Relaxed structures from a DFT study of CH3CHCC adsorbed on Co/Si-terminated CoSi2(110)

They can include metastable forms and reference structures, such as a clean host or a free molecule. Learned potentials proposed many of the starting structures, and made any amorphous part.

A slab (C4Co30H4Si60), relaxed in rev-vdW-DF2 with the first 54 atoms held:
98
Lattice="11.3475 0 0 -3.7825 10.6985 0 0 0 25" pbc="T T F"
Co 0 0 6
Si 6.935 0.446 6
Si 9.456 1.337 6
Co 5.043 1.783 6
Si 0.63 2.229 6
Si 3.152 3.12 6
Co -1.261 3.566 6
Si 5.674 4.012 6
Si 8.195 4.904 6
Co 3.783 5.349 6
Si -0.63 5.795 6
Si 1.891 6.687 6
Co -2.522 7.132 6
Si 4.413 7.578 6
Si 6.935 8.47 6
Co 2.522 8.915 6
Si -1.891 9.361 6
Si 0.63 10.253 6
Si 1.261 0.446 7.891
Co 8.195 0.892 7.891
Si 3.783 1.337 7.891
Si 6.304 2.229 7.891
Co 1.891 2.675 7.891
Si 8.826 3.12 7.891
Si 0 4.012 7.891
Co 6.935 4.458 7.891
Si 2.522 4.904 7.891
Si 5.043 5.795 7.891
Co 0.63 6.241 7.891
Si 7.565 6.687 7.891
Si -1.261 7.578 7.891
Co 5.674 8.024 7.891
Si 1.261 8.47 7.891
Si 3.782 9.361 7.891
Co -0.63 9.807 7.891
Si 6.304 10.253 7.891
Co 0 0 9.783
Si 6.935 0.446 9.783
Si 9.456 1.337 9.783
Co 5.043 1.783 9.783
Si 0.63 2.229 9.783
Si 3.152 3.12 9.783
Co -1.261 3.566 9.783
Si 5.674 4.012 9.783
Si 8.195 4.904 9.783
Co 3.783 5.349 9.783
Si -0.63 5.795 9.783
Si 1.891 6.687 9.783
Co -2.522 7.132 9.783
Si 4.413 7.578 9.783
Si 6.935 8.47 9.783
Co 2.522 8.915 9.783
Si -1.891 9.361 9.783
Si 0.63 10.253 9.783
Co 8.139 0.901 11.604
Co 1.926 2.67 11.611
Co 6.953 4.459 11.614
Co 5.694 8.036 11.628
Si 1.242 0.47 11.73
Si 3.799 1.347 11.692
Si 6.261 2.25 11.725
Si 8.828 3.1 11.689
Si 0.004 3.962 11.706
Si 2.549 4.917 11.693
Si 5.048 5.8 11.691
Co 0.608 6.201 11.666
Si 7.548 6.68 11.652
Si -1.275 7.574 11.707
Si 1.252 8.422 11.655
Si 3.785 9.362 11.671
Si 6.259 10.279 11.668
Co -0.65 9.802 11.782
Co 11.178 0.194 13.524
Si 5.753 4.082 13.546
Si -0.725 5.697 13.506
Si 1.92 6.708 13.503
Co 8.74 7.06 13.496
Si 4.449 7.599 13.531
Co 2.547 8.911 13.498
Si 0.748 10.275 13.49
Si 6.905 0.475 13.591
Si 9.168 1.286 13.639
Co 4.978 1.906 13.647
Si 0.808 2.304 13.62
Si 3.078 3.199 13.557
Co 10.112 3.388 13.568
Si 8.212 4.795 13.573
Co 3.811 5.369 13.575
Si 6.892 8.564 13.575
Si -2.087 9.36 13.601
C 3.976 0.953 14.862
C -0.419 10.607 15.247
C -1.422 9.603 15.482
H -0.965 8.638 15.761
H 0.763 0.23 16.163
H 8.061 9.202 16.52
C -2.526 9.993 16.47
H -2.105 10.14 17.477

A slab (C4Co30H4Si60), relaxed in rev-vdW-DF2 with the first 54 atoms held:
98
Lattice="11.3475 0 0 -3.7825 10.6985 0 0 0 25" pbc="T T F"
Co 0 0 6
Si 6.935 0.446 6
Si 9.456 1.337 6
Co 5.043 1.783 6
Si 0.63 2.229 6
Si 3.152 3.12 6
Co -1.261 3.566 6
Si 5.674 4.012 6
Si 8.195 4.904 6
Co 3.783 5.349 6
Si -0.63 5.795 6
Si 1.891 6.687 6
Co -2.522 7.132 6
Si 4.413 7.578 6
Si 6.935 8.47 6
Co 2.522 8.915 6
Si -1.891 9.361 6
Si 0.63 10.253 6
Si 1.261 0.446 7.891
Co 8.195 0.892 7.891
Si 3.783 1.337 7.891
Si 6.304 2.229 7.891
Co 1.891 2.675 7.891
Si 8.826 3.12 7.891
Si 0 4.012 7.891
Co 6.935 4.458 7.891
Si 2.522 4.904 7.891
Si 5.043 5.795 7.891
Co 0.63 6.241 7.891
Si 7.565 6.687 7.891
Si -1.261 7.578 7.891
Co 5.674 8.024 7.891
Si 1.261 8.47 7.891
Si 3.782 9.361 7.891
Co -0.63 9.807 7.891
Si 6.304 10.253 7.891
Co 0 0 9.783
Si 6.935 0.446 9.783
Si 9.456 1.337 9.783
Co 5.043 1.783 9.783
Si 0.63 2.229 9.783
Si 3.152 3.12 9.783
Co -1.261 3.566 9.783
Si 5.674 4.012 9.783
Si 8.195 4.904 9.783
Co 3.783 5.349 9.783
Si -0.63 5.795 9.783
Si 1.891 6.687 9.783
Co -2.522 7.132 9.783
Si 4.413 7.578 9.783
Si 6.935 8.47 9.783
Co 2.522 8.915 9.783
Si -1.891 9.361 9.783
Si 0.63 10.253 9.783
Co 1.897 2.698 11.598
Co 0.622 6.221 11.632
Si 1.207 8.456 11.644
Co -0.659 9.815 11.62
Si 1.269 0.485 11.657
Co 8.21 0.868 11.673
Si 3.779 1.349 11.689
Si 6.287 2.217 11.699
Si 8.827 3.105 11.656
Si -0.016 3.987 11.693
Co 6.944 4.442 11.658
Si 2.518 4.912 11.676
Si 5.046 5.789 11.699
Si 7.573 6.666 11.679
Si -1.259 7.582 11.669
Co 5.668 8.012 11.747
Si 3.75 9.336 11.744
Si 6.315 10.252 11.676
Co -0.009 0.203 13.543
Si 6.829 0.434 13.478
Si 5.654 4.012 13.511
Si 8.272 4.896 13.531
Co 3.75 5.304 13.523
Si -0.637 5.691 13.531
Co -2.466 7.132 13.515
Si 7.063 8.531 13.522
Co 2.311 8.942 13.513
Co 4.995 1.793 13.572
Si 0.78 2.347 13.612
Si 3.082 3.098 13.574
Co 10.069 3.401 13.554
Si 1.835 6.659 13.577
Si 4.231 7.578 13.585
Si -1.948 9.457 13.568
Si 0.456 10.291 13.598
Si 9.151 1.301 13.823
C 6.019 10.404 14.583
C 5.851 9.11 14.886
C 4.795 8.233 15.39
H 3.952 8.804 15.824
H 6.081 6.541 15.874
C 5.233 7.094 16.308
H 4.411 6.381 16.473
H 5.549 7.493 17.285

A slab (C4Co30H4Si60), relaxed in rev-vdW-DF2 with the first 54 atoms held:
98
Lattice="11.3475 0 0 -3.7825 10.6985 0 0 0 25" pbc="T T F"
Co 0 0 6
Si 6.935 0.446 6
Si 9.456 1.337 6
Co 5.043 1.783 6
Si 0.63 2.229 6
Si 3.152 3.12 6
Co -1.261 3.566 6
Si 5.674 4.012 6
Si 8.195 4.904 6
Co 3.783 5.349 6
Si -0.63 5.795 6
Si 1.891 6.687 6
Co -2.522 7.132 6
Si 4.413 7.578 6
Si 6.935 8.47 6
Co 2.522 8.915 6
Si -1.891 9.361 6
Si 0.63 10.253 6
Si 1.261 0.446 7.891
Co 8.195 0.892 7.891
Si 3.783 1.337 7.891
Si 6.304 2.229 7.891
Co 1.891 2.675 7.891
Si 8.826 3.12 7.891
Si 0 4.012 7.891
Co 6.935 4.458 7.891
Si 2.522 4.904 7.891
Si 5.043 5.795 7.891
Co 0.63 6.241 7.891
Si 7.565 6.687 7.891
Si -1.261 7.578 7.891
Co 5.674 8.024 7.891
Si 1.261 8.47 7.891
Si 3.782 9.361 7.891
Co -0.63 9.807 7.891
Si 6.304 10.253 7.891
Co 0 0 9.783
Si 6.935 0.446 9.783
Si 9.456 1.337 9.783
Co 5.043 1.783 9.783
Si 0.63 2.229 9.783
Si 3.152 3.12 9.783
Co -1.261 3.566 9.783
Si 5.674 4.012 9.783
Si 8.195 4.904 9.783
Co 3.783 5.349 9.783
Si -0.63 5.795 9.783
Si 1.891 6.687 9.783
Co -2.522 7.132 9.783
Si 4.413 7.578 9.783
Si 6.935 8.47 9.783
Co 2.522 8.915 9.783
Si -1.891 9.361 9.783
Si 0.63 10.253 9.783
Co 8.217 0.904 11.614
Co 6.899 4.444 11.583
Co 0.672 6.263 11.607
Co 5.714 8.023 11.614
Si 1.229 0.451 11.696
Si 3.763 1.341 11.682
Si 6.307 2.21 11.68
Co 1.84 2.683 11.741
Si 8.802 3.142 11.679
Si -0.021 4.087 11.652
Si 2.546 4.921 11.698
Si 5.036 5.815 11.692
Si 7.564 6.649 11.675
Si -1.24 7.523 11.677
Si 1.3 8.477 11.7
Si 3.832 9.368 11.683
Si 6.33 10.253 11.722
Co -0.696 9.783 11.799
Si 0.795 10.281 13.405
Si 9.433 1.451 13.534
Co 5.078 1.782 13.537
Si 3.242 3.16 13.474
Co 9.996 3.809 13.531
Si 1.907 6.716 13.541
Co 8.906 6.802 13.513
Si 7.045 0.477 13.581
Si 0.468 2.404 13.59
Si 5.668 4.027 13.56
Co 3.803 5.402 13.56
Si 4.583 7.625 13.598
Si 7.003 8.36 13.557
Co 2.627 8.924 13.554
Co -3.759 10.686 13.596
Si 7.908 4.761 13.651
Si -0.363 5.875 13.667
Si -1.896 9.057 13.675
C 0.989 1.246 14.903
C 1.264 0.044 15.231
C -1.775 9.562 15.602
H -2.444 8.791 16.021
H 0.115 10.538 16.078
H 0.076 8.786 16.413
C -0.516 9.713 16.44
H -0.778 9.925 17.488

A slab (C4Co30H4Si60), relaxed in rev-vdW-DF2 with the first 54 atoms held:
98
Lattice="11.3475 0 0 -3.7825 10.6985 0 0 0 25" pbc="T T F"
Co 0 0 6
Si 6.935 0.446 6
Si 9.456 1.337 6
Co 5.043 1.783 6
Si 0.63 2.229 6
Si 3.152 3.12 6
Co -1.261 3.566 6
Si 5.674 4.012 6
Si 8.195 4.904 6
Co 3.783 5.349 6
Si -0.63 5.795 6
Si 1.891 6.687 6
Co -2.522 7.132 6
Si 4.413 7.578 6
Si 6.935 8.47 6
Co 2.522 8.915 6
Si -1.891 9.361 6
Si 0.63 10.253 6
Si 1.261 0.446 7.891
Co 8.195 0.892 7.891
Si 3.783 1.337 7.891
Si 6.304 2.229 7.891
Co 1.891 2.675 7.891
Si 8.826 3.12 7.891
Si 0 4.012 7.891
Co 6.935 4.458 7.891
Si 2.522 4.904 7.891
Si 5.043 5.795 7.891
Co 0.63 6.241 7.891
Si 7.565 6.687 7.891
Si -1.261 7.578 7.891
Co 5.674 8.024 7.891
Si 1.261 8.47 7.891
Si 3.782 9.361 7.891
Co -0.63 9.807 7.891
Si 6.304 10.253 7.891
Co 0 0 9.783
Si 6.935 0.446 9.783
Si 9.456 1.337 9.783
Co 5.043 1.783 9.783
Si 0.63 2.229 9.783
Si 3.152 3.12 9.783
Co -1.261 3.566 9.783
Si 5.674 4.012 9.783
Si 8.195 4.904 9.783
Co 3.783 5.349 9.783
Si -0.63 5.795 9.783
Si 1.891 6.687 9.783
Co -2.522 7.132 9.783
Si 4.413 7.578 9.783
Si 6.935 8.47 9.783
Co 2.522 8.915 9.783
Si -1.891 9.361 9.783
Si 0.63 10.253 9.783
Co 8.233 0.907 11.583
Si 3.803 1.261 11.65
Co 6.914 4.446 11.613
Co 5.635 8.021 11.613
Co -0.673 9.784 11.607
Si 1.237 0.428 11.697
Si 6.332 2.209 11.678
Co 1.943 2.667 11.741
Si 8.827 3.141 11.683
Si 0.019 4.011 11.683
Si 2.55 4.901 11.698
Si 5.019 5.791 11.724
Si 7.518 6.681 11.688
Si -1.301 7.57 11.702
Si 1.237 8.524 11.673
Si 3.788 9.399 11.671
Si 6.312 10.231 11.693
Co 0.69 6.265 11.791
Si -0.794 5.77 13.416
Co 5.142 1.538 13.527
Si 0.541 2.189 13.474
Co 10.057 3.571 13.545
Si 5.704 3.901 13.54
Si -1.902 9.335 13.543
Co 2.444 9.252 13.502
Si 9.465 1.325 13.558
Si 3.328 2.944 13.575
Si 8.085 4.873 13.578
Co 3.759 5.362 13.601
Co 8.723 7.127 13.563
Si 4.344 7.686 13.556
Si 6.759 8.421 13.602
Co 7.547 10.645 13.56
Si 7.228 0.591 13.656
Si 1.9 6.995 13.659
Si 0.365 10.175 13.664
C 2.768 4.087 14.885
C 2.443 5.274 15.208
C 1.638 6.431 15.543
H 0.604 6.153 15.808
H 3.246 7.703 16.302
C 2.214 7.42 16.556
H 1.601 8.332 16.581
H 2.221 6.971 17.561
